Relaxed structures from a DFT study of CH3CH(CH3)NCHCH adsorbed on Si-terminated NiSi2(111)

They can include metastable forms and reference structures, such as a clean host or a free molecule. Learned potentials proposed many of the starting structures, and made any amorphous part.

A slab (C5H9NNi36Si72), relaxed in rev-vdW-DF2 with the first 54 atoms held:
123
Lattice="11.5344 0 0 -5.7672 9.9891 0 0 0 27.5" pbc="T T F"
Si 0 2.22 6
Si 3.845 2.22 6
Si 7.69 2.22 6
Si -1.922 5.55 6
Si 1.922 5.55 6
Si 5.767 5.55 6
Si -3.845 8.879 6
Si 0 8.879 6
Si 3.845 8.879 6
Ni 1.922 1.11 6.785
Ni 5.767 1.11 6.785
Ni 9.612 1.11 6.785
Ni 0 4.44 6.785
Ni 3.845 4.44 6.785
Ni 7.69 4.44 6.785
Ni -1.922 7.769 6.785
Ni 1.922 7.769 6.785
Ni 5.767 7.769 6.785
Si 0 0 7.57
Si 3.845 0 7.57
Si 7.69 0 7.57
Si -1.922 3.33 7.57
Si 1.922 3.33 7.57
Si 5.767 3.33 7.57
Si -3.845 6.659 7.57
Si 0 6.659 7.57
Si 3.845 6.659 7.57
Si 1.922 1.11 9.139
Si 5.767 1.11 9.139
Si 9.612 1.11 9.139
Si 0 4.44 9.139
Si 3.845 4.44 9.139
Si 7.69 4.44 9.139
Si -1.922 7.769 9.139
Si 1.922 7.769 9.139
Si 5.767 7.769 9.139
Ni 0 0 9.924
Ni 3.845 0 9.924
Ni 7.69 0 9.924
Ni -1.922 3.33 9.924
Ni 1.922 3.33 9.924
Ni 5.767 3.33 9.924
Ni -3.845 6.659 9.924
Ni 0 6.659 9.924
Ni 3.845 6.659 9.924
Si 0 2.22 10.709
Si 3.845 2.22 10.709
Si 7.69 2.22 10.709
Si -1.922 5.55 10.709
Si 1.922 5.55 10.709
Si 5.767 5.55 10.709
Si -3.845 8.879 10.709
Si 0 8.879 10.709
Si 3.845 8.879 10.709
Si -1.892 3.307 12.268
Si 1.955 3.31 12.269
Si 5.799 3.313 12.284
Si -3.811 6.638 12.275
Si 0.03 6.638 12.27
Si 3.881 6.635 12.278
Si -5.735 9.969 12.272
Si -1.894 9.979 12.267
Si 1.955 9.964 12.273
Ni 0.034 2.201 13.048
Ni 3.873 2.202 13.076
Ni 7.727 2.187 13.068
Ni -1.885 5.524 13.059
Ni 1.953 5.524 13.056
Ni 5.807 5.534 13.086
Ni -3.804 8.862 13.057
Ni 0.02 8.863 13.053
Ni 3.887 8.855 13.071
Si 0.037 4.412 13.85
Si 7.735 4.405 13.849
Si -1.889 7.742 13.849
Si 1.948 7.747 13.812
Si 1.952 1.088 13.86
Si 5.798 1.088 13.855
Si 9.655 1.086 13.862
Si 3.878 4.423 13.861
Si 5.82 7.75 13.867
Si 0.045 2.233 15.418
Si -1.868 5.509 15.43
Si 1.945 5.499 15.44
Si 3.909 8.845 15.438
Si -3.775 8.854 15.418
Si 0.039 8.85 15.431
Si 7.743 2.15 15.454
Si 3.872 2.186 15.46
Si 5.85 5.49 15.474
Ni 1.964 7.734 16.092
Ni 1.928 1.069 16.175
Ni 5.803 1.071 16.163
Ni 9.686 1.05 16.186
Ni 0.039 4.42 16.17
Ni 3.884 4.418 16.168
Ni 7.759 4.355 16.155
Ni -1.876 7.739 16.159
Ni 5.872 7.714 16.176
Si 3.896 6.655 16.823
Si -1.855 3.267 16.897
Si 1.96 3.296 16.916
Si 5.803 3.29 16.904
Si -3.733 6.555 16.912
Si 0.063 6.643 16.885
Si -5.739 9.941 16.942
Si 1.963 9.941 16.901
Si -1.892 9.96 16.907
C 6.013 8.432 18.128
N 4.066 7.059 18.602
H -4.552 8.62 18.619
H 2.328 5.999 18.939
C 5.089 7.804 18.999
C 3.093 6.489 19.57
H 1.948 8.328 19.722
H 4.236 4.653 19.791
H 5.239 7.891 20.084
C 3.761 5.414 20.427
C 2.406 7.58 20.385
H 1.615 7.136 21.006
H 3.009 4.92 21.057
H 4.527 5.849 21.087
H 3.114 8.091 21.055

A slab (C5H9NNi36Si72), relaxed in rev-vdW-DF2 with the first 54 atoms held:
123
Lattice="11.5344 0 0 -5.7672 9.9891 0 0 0 27.5" pbc="T T F"
Si 0 2.22 6
Si 3.845 2.22 6
Si 7.69 2.22 6
Si -1.922 5.55 6
Si 1.922 5.55 6
Si 5.767 5.55 6
Si -3.845 8.879 6
Si 0 8.879 6
Si 3.845 8.879 6
Ni 1.922 1.11 6.785
Ni 5.767 1.11 6.785
Ni 9.612 1.11 6.785
Ni 0 4.44 6.785
Ni 3.845 4.44 6.785
Ni 7.69 4.44 6.785
Ni -1.922 7.769 6.785
Ni 1.922 7.769 6.785
Ni 5.767 7.769 6.785
Si 0 0 7.57
Si 3.845 0 7.57
Si 7.69 0 7.57
Si -1.922 3.33 7.57
Si 1.922 3.33 7.57
Si 5.767 3.33 7.57
Si -3.845 6.659 7.57
Si 0 6.659 7.57
Si 3.845 6.659 7.57
Si 1.922 1.11 9.139
Si 5.767 1.11 9.139
Si 9.612 1.11 9.139
Si 0 4.44 9.139
Si 3.845 4.44 9.139
Si 7.69 4.44 9.139
Si -1.922 7.769 9.139
Si 1.922 7.769 9.139
Si 5.767 7.769 9.139
Ni 0 0 9.924
Ni 3.845 0 9.924
Ni 7.69 0 9.924
Ni -1.922 3.33 9.924
Ni 1.922 3.33 9.924
Ni 5.767 3.33 9.924
Ni -3.845 6.659 9.924
Ni 0 6.659 9.924
Ni 3.845 6.659 9.924
Si 0 2.22 10.709
Si 3.845 2.22 10.709
Si 7.69 2.22 10.709
Si -1.922 5.55 10.709
Si 1.922 5.55 10.709
Si 5.767 5.55 10.709
Si -3.845 8.879 10.709
Si 0 8.879 10.709
Si 3.845 8.879 10.709
Si -1.899 3.299 12.266
Si 1.953 3.313 12.281
Si 5.794 3.315 12.279
Si -3.816 6.634 12.278
Si 0.036 6.639 12.276
Si 3.873 6.643 12.281
Si -5.736 9.971 12.272
Si -1.886 9.979 12.278
Si 1.956 9.986 12.27
Ni -1.891 5.5 13.032
Ni 0.052 8.876 13.042
Ni 0.026 2.193 13.058
Ni 3.879 2.201 13.067
Ni 7.712 2.211 13.088
Ni 1.952 5.531 13.066
Ni 5.8 5.531 13.061
Ni -3.812 8.863 13.059
Ni 3.877 8.872 13.055
Si -1.874 7.736 13.742
Si 1.957 1.095 13.84
Si 5.797 7.75 13.835
Si 5.793 1.09 13.885
Si 9.635 1.098 13.866
Si 0.034 4.41 13.853
Si 3.881 4.421 13.866
Si 7.719 4.433 13.891
Si 1.963 7.755 13.854
Si 0.042 2.178 15.442
Si -1.848 5.481 15.424
Si -3.764 8.845 15.45
Si 0.08 8.855 15.44
Si 3.899 8.869 15.438
Si 3.891 2.194 15.482
Si 7.702 2.222 15.477
Si 1.975 5.522 15.455
Si 5.812 5.529 15.471
Ni -1.804 7.689 15.966
Ni 1.968 1.074 16.126
Ni 5.823 7.757 16.116
Ni 5.784 1.073 16.199
Ni 9.629 1.104 16.175
Ni 0.066 4.382 16.164
Ni 3.895 4.418 16.168
Ni 7.734 4.463 16.211
Ni 2 7.746 16.163
Si -1.883 3.33 16.895
Si 1.976 3.279 16.894
Si 5.811 3.304 16.936
Si 0.042 6.632 16.877
Si 3.917 6.646 16.89
Si -3.703 6.758 16.935
Si -1.916 9.83 16.946
Si -5.73 9.971 16.882
Si 1.945 9.96 16.891
N -3.631 7.242 18.652
C -2.242 9.344 18.705
H 6.559 5.682 18.897
C -2.93 8.278 19.23
H 3.956 0.019 19.463
C 7.118 6.362 19.568
H 5.473 7.776 19.712
H -2.82 4.907 19.803
H -2.961 8.235 20.325
C 8.033 5.498 20.433
C 6.089 7.152 20.376
H 5.427 6.458 20.913
H 7.435 4.804 21.042
H -2.896 6.112 21.117
H 6.566 7.805 21.122

A slab (C5H9NNi36Si72), relaxed in rev-vdW-DF2 with the first 54 atoms held:
123
Lattice="11.5344 0 0 -5.7672 9.9891 0 0 0 27.5" pbc="T T F"
Si 0 2.22 6
Si 3.845 2.22 6
Si 7.69 2.22 6
Si -1.922 5.55 6
Si 1.922 5.55 6
Si 5.767 5.55 6
Si -3.845 8.879 6
Si 0 8.879 6
Si 3.845 8.879 6
Ni 1.922 1.11 6.785
Ni 5.767 1.11 6.785
Ni 9.612 1.11 6.785
Ni 0 4.44 6.785
Ni 3.845 4.44 6.785
Ni 7.69 4.44 6.785
Ni -1.922 7.769 6.785
Ni 1.922 7.769 6.785
Ni 5.767 7.769 6.785
Si 0 0 7.57
Si 3.845 0 7.57
Si 7.69 0 7.57
Si -1.922 3.33 7.57
Si 1.922 3.33 7.57
Si 5.767 3.33 7.57
Si -3.845 6.659 7.57
Si 0 6.659 7.57
Si 3.845 6.659 7.57
Si 1.922 1.11 9.139
Si 5.767 1.11 9.139
Si 9.612 1.11 9.139
Si 0 4.44 9.139
Si 3.845 4.44 9.139
Si 7.69 4.44 9.139
Si -1.922 7.769 9.139
Si 1.922 7.769 9.139
Si 5.767 7.769 9.139
Ni 0 0 9.924
Ni 3.845 0 9.924
Ni 7.69 0 9.924
Ni -1.922 3.33 9.924
Ni 1.922 3.33 9.924
Ni 5.767 3.33 9.924
Ni -3.845 6.659 9.924
Ni 0 6.659 9.924
Ni 3.845 6.659 9.924
Si 0 2.22 10.709
Si 3.845 2.22 10.709
Si 7.69 2.22 10.709
Si -1.922 5.55 10.709
Si 1.922 5.55 10.709
Si 5.767 5.55 10.709
Si -3.845 8.879 10.709
Si 0 8.879 10.709
Si 3.845 8.879 10.709
Si -1.89 3.32 12.27
Si 1.958 3.304 12.274
Si 5.797 3.31 12.273
Si -3.81 6.642 12.27
Si 0.033 6.646 12.284
Si 3.873 6.636 12.266
Si -5.734 9.969 12.271
Si -1.886 9.966 12.278
Si 1.952 9.968 12.274
Ni 5.799 5.533 13.045
Ni 0.027 2.201 13.058
Ni 3.886 2.195 13.076
Ni 7.728 2.203 13.052
Ni -1.891 5.536 13.075
Ni 1.961 5.517 13.067
Ni -3.812 8.855 13.056
Ni 0.038 8.866 13.09
Ni 3.88 8.853 13.052
Si 1.956 1.085 13.839
Si 9.645 1.084 13.838
Si 7.721 4.421 13.844
Si 1.963 7.737 13.848
Si 5.805 7.747 13.844
Si 5.816 1.091 13.874
Si 0.033 4.418 13.854
Si 3.886 4.413 13.863
Si -1.888 7.757 13.875
Si 0.048 2.19 15.435
Si 7.754 2.197 15.406
Si 5.806 5.568 15.409
Si -3.812 8.831 15.444
Si 3.89 8.837 15.417
Si 3.905 2.177 15.456
Si -1.891 5.521 15.457
Si 1.975 5.48 15.452
Si 0.069 8.831 15.485
Ni 1.978 1.067 16.133
Ni 9.651 1.083 16.144
Ni 5.863 1.06 16.186
Ni 0.039 4.397 16.162
Ni 3.913 4.384 16.186
Ni 7.696 4.406 16.151
Ni 1.985 7.689 16.152
Ni -1.883 7.753 16.189
Ni 5.803 7.754 16.16
Si -5.726 9.973 16.848
Si -1.897 3.304 16.901
Si 1.966 3.279 16.916
Si 5.8 3.304 16.922
Si -3.815 6.621 16.904
Si 0.041 6.614 16.895
Si 3.908 6.601 16.894
Si 2.033 9.888 16.906
Si -1.868 9.979 16.944
C 6.093 1.813 18.099
H 7.084 2.032 18.531
N 4.226 0.372 18.752
H -3.934 8.874 18.873
C 5.262 1.154 19.031
H -1.691 7.669 19.39
H 1.575 0.539 19.496
C -3.714 9.562 19.705
C -2.217 9.712 19.917
H 5.515 1.237 20.098
C -1.542 8.374 20.221
H -0.46 8.499 20.374
H -4.167 9.133 20.611
H 3.707 0.406 20.769
H -1.977 7.935 21.131

A slab (C5H9NNi36Si72), relaxed in rev-vdW-DF2 with the first 54 atoms held:
123
Lattice="11.5344 0 0 -5.7672 9.9891 0 0 0 27.5" pbc="T T F"
Si 0 2.22 6
Si 3.845 2.22 6
Si 7.69 2.22 6
Si -1.922 5.55 6
Si 1.922 5.55 6
Si 5.767 5.55 6
Si -3.845 8.879 6
Si 0 8.879 6
Si 3.845 8.879 6
Ni 1.922 1.11 6.785
Ni 5.767 1.11 6.785
Ni 9.612 1.11 6.785
Ni 0 4.44 6.785
Ni 3.845 4.44 6.785
Ni 7.69 4.44 6.785
Ni -1.922 7.769 6.785
Ni 1.922 7.769 6.785
Ni 5.767 7.769 6.785
Si 0 0 7.57
Si 3.845 0 7.57
Si 7.69 0 7.57
Si -1.922 3.33 7.57
Si 1.922 3.33 7.57
Si 5.767 3.33 7.57
Si -3.845 6.659 7.57
Si 0 6.659 7.57
Si 3.845 6.659 7.57
Si 1.922 1.11 9.139
Si 5.767 1.11 9.139
Si 9.612 1.11 9.139
Si 0 4.44 9.139
Si 3.845 4.44 9.139
Si 7.69 4.44 9.139
Si -1.922 7.769 9.139
Si 1.922 7.769 9.139
Si 5.767 7.769 9.139
Ni 0 0 9.924
Ni 3.845 0 9.924
Ni 7.69 0 9.924
Ni -1.922 3.33 9.924
Ni 1.922 3.33 9.924
Ni 5.767 3.33 9.924
Ni -3.845 6.659 9.924
Ni 0 6.659 9.924
Ni 3.845 6.659 9.924
Si 0 2.22 10.709
Si 3.845 2.22 10.709
Si 7.69 2.22 10.709
Si -1.922 5.55 10.709
Si 1.922 5.55 10.709
Si 5.767 5.55 10.709
Si -3.845 8.879 10.709
Si 0 8.879 10.709
Si 3.845 8.879 10.709
Si -1.892 3.312 12.28
Si 1.948 3.312 12.278
Si 5.789 3.301 12.273
Si -3.81 6.64 12.275
Si 0.03 6.642 12.279
Si 3.874 6.637 12.28
Si -5.733 9.976 12.278
Si -1.887 9.981 12.263
Si 1.956 9.971 12.274
Ni 5.798 5.511 13.042
Ni -3.789 8.875 13.034
Ni 0.032 2.199 13.062
Ni 3.862 2.199 13.083
Ni 7.718 2.192 13.06
Ni -1.89 5.534 13.063
Ni 1.955 5.53 13.064
Ni 0.032 8.869 13.053
Ni 3.877 8.862 13.065
Si 7.725 4.412 13.849
Si 5.82 7.748 13.761
Si 1.952 7.75 13.83
Si 1.939 1.083 13.902
Si 5.791 1.094 13.861
Si 9.65 1.091 13.861
Si 0.033 4.414 13.861
Si 3.876 4.423 13.865
Si -1.884 7.756 13.852
Si 7.734 2.17 15.444
Si -1.872 5.522 15.448
Si 5.832 5.495 15.435
Si -3.763 8.851 15.432
Si 0.054 8.861 15.434
Si 0.041 2.184 15.475
Si 3.848 2.195 15.469
Si 1.968 5.524 15.473
Si 3.922 8.837 15.468
Ni 5.89 7.714 15.991
Ni 1.97 7.753 16.109
Ni 1.917 1.051 16.229
Ni 5.785 1.094 16.169
Ni 9.663 1.062 16.159
Ni 0.045 4.408 16.16
Ni 3.888 4.43 16.169
Ni 7.749 4.385 16.155
Ni -1.846 7.74 16.162
Si -1.877 3.287 16.873
Si 1.974 3.308 16.915
Si 5.803 3.321 16.882
Si -3.802 6.634 16.879
Si 0.069 6.639 16.89
Si 3.969 6.709 16.899
Si -1.893 9.951 16.877
Si 1.957 9.963 16.891
Si 5.743 9.801 17.06
C 4.137 7.183 18.669
H 0.346 2.139 18.794
N 5.393 9.389 18.798
H 2.258 0.36 19.253
C 4.753 8.255 19.263
H 3.68 6.492 19.386
H 10.308 1.892 19.604
C -0.142 1.733 19.694
C 0.18 0.258 19.896
C 1.671 0.002 20.111
H -3.899 8.916 20.241
H 4.723 8.244 20.36
H 0.228 2.313 20.552
H 5.415 9.925 20.807
H 2.022 0.533 21.009

A slab (C5H9NNi36Si72), relaxed in rev-vdW-DF2 with the first 54 atoms held:
123
Lattice="11.5344 0 0 -5.7672 9.9891 0 0 0 27.5" pbc="T T F"
Si 0 2.22 6
Si 3.845 2.22 6
Si 7.69 2.22 6
Si -1.922 5.55 6
Si 1.922 5.55 6
Si 5.767 5.55 6
Si -3.845 8.879 6
Si 0 8.879 6
Si 3.845 8.879 6
Ni 1.922 1.11 6.785
Ni 5.767 1.11 6.785
Ni 9.612 1.11 6.785
Ni 0 4.44 6.785
Ni 3.845 4.44 6.785
Ni 7.69 4.44 6.785
Ni -1.922 7.769 6.785
Ni 1.922 7.769 6.785
Ni 5.767 7.769 6.785
Si 0 0 7.57
Si 3.845 0 7.57
Si 7.69 0 7.57
Si -1.922 3.33 7.57
Si 1.922 3.33 7.57
Si 5.767 3.33 7.57
Si -3.845 6.659 7.57
Si 0 6.659 7.57
Si 3.845 6.659 7.57
Si 1.922 1.11 9.139
Si 5.767 1.11 9.139
Si 9.612 1.11 9.139
Si 0 4.44 9.139
Si 3.845 4.44 9.139
Si 7.69 4.44 9.139
Si -1.922 7.769 9.139
Si 1.922 7.769 9.139
Si 5.767 7.769 9.139
Ni 0 0 9.924
Ni 3.845 0 9.924
Ni 7.69 0 9.924
Ni -1.922 3.33 9.924
Ni 1.922 3.33 9.924
Ni 5.767 3.33 9.924
Ni -3.845 6.659 9.924
Ni 0 6.659 9.924
Ni 3.845 6.659 9.924
Si 0 2.22 10.709
Si 3.845 2.22 10.709
Si 7.69 2.22 10.709
Si -1.922 5.55 10.709
Si 1.922 5.55 10.709
Si 5.767 5.55 10.709
Si -3.845 8.879 10.709
Si 0 8.879 10.709
Si 3.845 8.879 10.709
Si -1.887 3.313 12.272
Si 1.957 3.318 12.278
Si 5.795 3.31 12.271
Si -3.822 6.634 12.271
Si 0.035 6.643 12.274
Si 3.871 6.642 12.283
Si -5.729 9.977 12.276
Si -1.892 9.97 12.271
Si 1.96 9.971 12.265
Ni 7.723 2.197 13.043
Ni 0.036 2.211 13.078
Ni 3.88 2.198 13.057
Ni -1.89 5.534 13.055
Ni 1.948 5.532 13.085
Ni 5.79 5.521 13.076
Ni -3.809 8.847 13.06
Ni 0.038 8.866 13.053
Ni 3.888 8.873 13.066
Si 1.962 1.083 13.835
Si 5.804 1.093 13.843
Si 7.726 4.415 13.842
Si -1.878 7.749 13.844
Si 1.965 7.759 13.848
Si 9.65 1.097 13.861
Si 0.031 4.429 13.882
Si 3.868 4.408 13.881
Si 5.802 7.744 13.854
Si 3.918 2.178 15.445
Si 7.708 2.159 15.403
Si -1.877 5.53 15.412
Si -3.787 8.836 15.437
Si 0.063 8.853 15.421
Si 3.929 8.872 15.448
Si 0.064 2.209 15.456
Si 1.982 5.55 15.483
Si 5.819 5.501 15.46
Ni 1.986 1.075 16.126
Ni 7.768 4.376 16.145
Ni 5.817 1.062 16.158
Ni 9.681 1.116 16.183
Ni 3.878 4.385 16.195
Ni 0.058 4.462 16.198
Ni -1.862 7.728 16.151
Ni 5.83 7.728 16.161
Ni 2.017 7.781 16.15
Si 7.762 0.001 16.889
Si -1.865 3.291 16.92
Si 5.842 3.291 16.888
Si -3.785 6.608 16.907
Si 3.909 6.619 16.911
Si 0.093 6.723 16.916
Si -5.703 9.957 16.892
Si -1.876 9.951 16.873
Si 1.942 3.263 16.957
C -0.72 4.283 18.106
H -1.383 5.049 18.541
N 1.398 3.248 18.751
H 3.981 2.113 18.871
C 0.228 3.812 19.037
H 1.954 0.561 19.346
H 3.978 3.772 19.532
C 3.648 2.74 19.713
C 2.143 2.656 19.904
H 0.021 3.948 20.11
C 1.673 1.227 20.174
H 0.58 1.184 20.292
H 4.15 2.363 20.617
H 1.871 3.283 20.772
H 2.14 0.851 21.096
